Relaxed point defects in Dy4TeSe5 (Fdd2)

Each is one defect in a periodic cell, named by the atoms that it adds and removes. Nearby atoms may have rearranged, and its site needn't be the most stable one. Unless it was free, the lattice is the bulk crystal's, which may come from another functional.

Mg in place of one Dy atom (Dy23MgSe30Te6, charge +1), relaxed in r2SCAN+rVV10:
60
Lattice="0 -11.779 0 0 -5.8895 12.2057 -12.222 -5.8895 0" pbc="T T T"
Se -6.19 -14.726 0.107
Se -1.934 -2.802 0.078
Te -6.112 -8.845 0.188
Se -10.568 -15.551 0.415
Se -4.092 -11.862 1.94
Se -8.076 -5.866 1.944
Te -11.922 -17.284 1.987
Dy -12.057 -8.882 1.979
Dy -4.029 -2.921 2
Dy -8.192 -14.816 2.143
Se -8.117 -11.954 2.063
Dy -0.335 -8.419 2.068
Se -4.077 -5.759 2.072
Se -0.009 -5.724 2.133
Se -1.911 -2.865 3.94
Se -10.362 -14.508 3.972
Dy -6.027 -11.671 4.024
Dy -6.191 -6.015 3.992
Dy -10.112 -11.718 4.098
Se -10.202 -8.849 4.095
Se -6.093 -8.844 4.161
Se -2.053 -8.62 4.152
Dy -2.139 -5.723 4.16
Te -6.091 -14.733 4.285
Se -8.071 -11.663 6.023
Se -8.114 -17.764 6.117
Dy -12.165 -14.765 6.104
Dy -0.03 -14.567 6.058
Se -4.105 -11.672 6.127
Se 0 -11.731 6.143
Dy -8.172 -8.826 6.121
Se -4.157 -5.978 6.056
Dy -4.055 -8.819 6.161
Te -12.219 -11.713 6.323
Se -10.234 -20.508 8.095
Dy -10.143 -17.666 8.123
Dy -6.082 -17.567 8.092
Se -1.999 -14.643 8.133
Dy -6.164 -11.881 8.1
Dy -2.079 -11.781 8.137
Se -1.977 -8.951 8.103
Se -10.233 -14.818 8.163
Se -6.118 -14.727 8.166
Te -6.123 -8.83 8.375
Dy -12.219 -20.827 10.06
Se -8.101 -17.568 10.098
Dy -8.172 -14.724 10.129
Dy -4.066 -14.718 10.128
Se -4.126 -11.885 10.096
Se -4.146 -17.579 10.178
Se -8.077 -11.87 10.165
Dy -0.042 -8.778 10.156
Se -12.186 -11.87 10.252
Te -12.185 -17.768 10.398
Mg -9.935 -12.145 11.92
Dy -2.117 -17.649 12.089
Se -2.024 -14.818 12.074
Se -10.19 -14.694 12.13
Dy -6.199 -17.768 12.171
Dy -6.061 -11.693 12.177

Mg in place of one Dy atom (Dy23MgSe30Te6, atomic moments summing to 0.6 μB), loosely relaxed in r2SCAN+rVV10:
60
Lattice="0 -11.779 0 0 -5.8895 12.2057 -12.222 -5.8895 0" pbc="T T T"
Se -1.978 -2.85 0.033
Se -10.273 -15.006 0.076
Se -6.13 -14.72 0.067
Te -6.111 -8.839 0.209
Se -8.141 -5.814 1.95
Dy -8.216 -14.769 2.017
Se -4.105 -11.885 1.965
Dy -12.117 -8.948 1.975
Dy -0.086 -8.689 2.001
Dy -4.034 -2.95 2.003
Se -8.096 -11.903 2.07
Se -12.214 -11.767 2.112
Se -4.134 -5.787 2.05
Te -12.184 -17.646 2.233
Se -10.258 -14.612 4.001
Dy -6.035 -11.693 4.04
Dy -6.222 -6.005 3.987
Se -1.968 -3.013 3.969
Dy -10.131 -11.78 4.075
Se -10.234 -8.93 4.106
Se -6.106 -8.851 4.142
Se -1.995 -8.736 4.097
Dy -2.102 -5.872 4.054
Te -6.105 -14.739 4.262
Se -8.084 -11.669 6.03
Se -4.145 -5.995 6.004
Se -8.114 -17.759 6.124
Dy -12.156 -14.814 6.076
Dy -0.073 -14.609 6.067
Dy -8.188 -8.828 6.098
Dy -4.034 -8.829 6.107
Se -0.007 -11.767 6.174
Se -4.122 -11.677 6.151
Te -0.018 -5.877 6.304
Se -10.24 -20.505 8.056
Dy -10.135 -17.663 8.137
Dy -6.051 -17.546 8.078
Dy -6.193 -11.868 8.13
Se -1.976 -8.94 8.073
Se -10.229 -14.815 8.166
Se -6.114 -14.712 8.215
Se -1.987 -14.625 8.175
Dy -2.086 -11.777 8.156
Te -6.108 -8.816 8.342
Dy -12.134 -20.754 10.133
Se -8.081 -17.534 10.093
Se -4.138 -11.875 10.118
Dy -0.046 -8.725 10.146
Se -4.136 -17.562 10.189
Dy -8.207 -14.674 10.18
Dy -4.031 -14.708 10.167
Se -8.116 -11.845 10.179
Se -12.19 -11.796 10.29
Te -12.194 -17.68 10.388
Se -1.974 -14.837 12.128
Mg -10.111 -11.811 12.076
Dy -6.185 -17.761 12.168
Dy -2.089 -17.672 12.15
Se -10.234 -14.503 12.156
Dy -6.115 -11.686 12.161

Mg in place of one Dy atom (Dy47MgSe60Te12, charge -1), relaxed in r2SCAN+rVV10:
120
Lattice="-12.222 -5.8895 8.1371 12.222 5.8895 8.1371 -12.222 11.779 -4.0686" pbc="T T T"
Te -12.195 11.784 -1.85
Se -1.965 2.842 -0.077
Se -14.192 8.728 -0.069
Dy -6.218 11.677 -0.081
Dy -10.141 5.891 -0.007
Dy -6.042 5.984 -0.039
Se -10.226 8.734 0.044
Se -6.115 8.82 0.08
Te -6.111 2.943 0.201
Te -6.118 14.716 0.181
Se -4.151 11.671 1.949
Se -4.134 -0.106 1.959
Dy -0.038 3.012 1.981
Se -16.363 5.784 1.98
Se -8.086 5.99 1.966
Dy -8.197 8.834 2.034
Dy -4.028 8.842 2.025
Dy -12.29 8.937 1.997
Se 0.006 5.89 2.111
Se -4.122 5.988 2.067
Se -8.099 11.68 2.075
Te -12.222 5.892 2.237
Dy -6.034 0.098 4.025
Se -14.193 2.838 4.003
Se 1.985 3.053 4.009
Dy -6.177 5.793 4.037
Dy -18.339 5.987 4.031
Se -1.978 8.728 3.999
Se -10.246 8.938 4.002
Dy -6.034 11.881 4.034
Dy -10.132 -0.002 4.066
Se -10.227 2.852 4.099
Se -6.109 2.947 4.15
Se -1.987 3.043 4.104
Mg -22.441 5.885 4.086
Dy -2.078 5.883 4.059
Dy 2.093 5.885 4.053
Se 1.992 8.742 4.104
Se -14.209 8.932 4.097
Dy -10.131 11.779 4.066
Se -6.104 14.725 4.141
Se -1.985 14.813 4.102
Te -6.106 -2.929 4.269
Te -18.333 2.941 4.275
Te -6.109 8.834 4.273
Se -16.355 -0.112 6.032
Se -8.083 0.108 6.029
Se -4.132 5.787 6.035
Se -20.342 5.976 6.017
Se 4.131 5.994 6.035
Se -8.085 11.892 6.027
Dy 0.098 14.667 6.05
Se -4.122 0.099 6.139
Dy 0.071 2.85 6.061
Dy -8.195 2.945 6.102
Dy -4.02 2.947 6.101
Dy -12.284 3.027 6.072
Se -8.1 5.793 6.135
Se -16.349 5.98 6.125
Se 8.102 5.983 6.135
Dy -12.158 8.729 6.073
Dy -16.248 8.817 6.096
Dy 4.028 8.833 6.098
Dy -0.071 8.946 6.069
Se 4.12 11.681 6.135
Dy -4.014 14.724 6.098
Se 0 0.003 6.188
Se -12.219 5.879 6.187
Se -0.005 11.787 6.19
Se -4.139 11.877 6.156
Te -12.209 -0.017 6.303
Te 0.006 5.896 6.3
Te -12.221 11.776 6.303
Dy -6.185 -0.106 8.107
Dy -2.088 -0.002 8.136
Se -1.974 2.841 8.069
Se -10.24 3.047 8.072
Dy 6.055 5.791 8.099
Dy -14.32 5.894 8.129
Dy -10.132 5.893 8.144
Dy 10.183 5.886 8.132
Dy -6.047 6.005 8.109
Se -14.196 8.724 8.066
Se 1.977 8.937 8.068
Dy -2.102 11.784 8.14
Se -10.22 -3.128 8.162
Se -6.106 -2.942 8.211
Se 1.992 2.851 8.168
Se -14.209 3.037 8.169
Se -10.231 8.734 8.158
Se -6.115 8.842 8.229
Se -1.988 8.93 8.174
Dy -6.219 11.69 8.151
Te -6.114 2.948 8.34
Dy -8.225 -2.991 10.131
Se -4.138 -0.113 10.101
Dy -12.152 2.852 10.139
Dy -0.064 3.041 10.141
Se -8.086 6.002 10.103
Dy 0.067 8.739 10.138
Se -8.098 -0.105 10.202
Dy 4.034 2.949 10.164
Se 4.123 5.8 10.199
Se 0.002 5.89 10.249
Se -4.118 5.985 10.203
Dy -4.033 8.843 10.176
Dy -8.229 8.879 10.199
Dy -12.266 8.969 10.151
Se -8.134 11.698 10.215
Se -12.193 11.77 10.269
Te -12.221 5.894 10.367
Se 1.99 3.053 12.124
Se -10.242 9.026 12.14
Dy -6.044 0.086 12.171
Se -1.974 3.043 12.244
Dy -6.181 5.795 12.165
Dy -2.08 5.885 12.208
Se -6.112 2.941 12.282
Dy 0.115 2.788 14.223
Dy -4.013 2.934 14.234
